Relaxed surfaces of SrRuB (P4/nmm)

Miller indices refer to the conventional cell with roughly a = 4.1 Å, c = 8.8 Å. A slab's termination, or an adsorbate's site, needn't be the most stable one. Unless it was free, the lattice is the bulk crystal's, which may come from another functional.

A (001) slab (2 B, 2 Ru and 2 Sr atoms), relaxed in RPBE:
6
Lattice="4.0408 0 0 0 4.0408 0 0 0 20.4033" pbc="T T F"
Sr 1.01 1.01 7.745
B 3.031 3.031 9.581
Ru 3.031 1.01 10.202
Ru 1.01 3.031 10.202
B 1.01 1.01 10.823
Sr 3.031 3.031 12.658

A (001) slab with H added as an adsorbate (4 B, 1 H, 4 Ru and 4 Sr atoms), relaxed in RPBE with the first 8 atoms held:
13
Lattice="4.0408 4.0408 0 -4.0408 4.0408 0 0 0 20.4033" pbc="T T F"
Sr 1.01 1.01 6.495
Sr 1.01 5.051 6.495
B -1.01 3.031 8.331
B 3.031 3.031 8.331
Ru -1.01 1.01 8.952
Ru -3.031 3.031 8.952
Ru 1.01 3.031 8.952
Ru -1.01 5.051 8.952
B 1.013 5.051 9.527
B 1.005 1.01 9.641
Sr -0.973 3.149 11.405
Sr -0.977 6.956 11.405
H -0.003 5.054 12.731

A (001) slab with H added as an adsorbate (4 B, 1 H, 4 Ru and 4 Sr atoms), relaxed in RPBE with the first 8 atoms held:
13
Lattice="4.0408 4.0408 0 -4.0408 4.0408 0 0 0 20.4033" pbc="T T F"
Sr 1.01 1.01 6.495
Sr 1.01 5.051 6.495
B -1.01 3.031 8.331
B 3.031 3.031 8.331
Ru -1.01 1.01 8.952
Ru -3.031 3.031 8.952
Ru 1.01 3.031 8.952
Ru -1.01 5.051 8.952
B 1.01 5.051 9.56
B 1.01 1.01 9.899
H 1.01 1.01 11.261
Sr -1.01 3.031 11.378
Sr 3.031 3.031 11.378

A (001) slab with H added as an adsorbate (4 B, 1 H, 4 Ru and 4 Sr atoms), relaxed in RPBE with the first 8 atoms held:
13
Lattice="4.0408 4.0408 0 -4.0408 4.0408 0 0 0 20.4033" pbc="T T F"
Sr 1.01 1.01 6.495
Sr 1.01 5.051 6.495
B -1.01 3.031 8.331
B 3.031 3.031 8.331
Ru -1.01 1.01 8.952
Ru -3.031 3.031 8.952
Ru 1.01 3.031 8.952
Ru -1.01 5.051 8.952
B 1.011 1.011 9.529
B 1.008 5.049 9.659
Sr -1.033 3.008 11.428
Sr 3.093 3.093 11.43
H 0.732 0.732 12.539
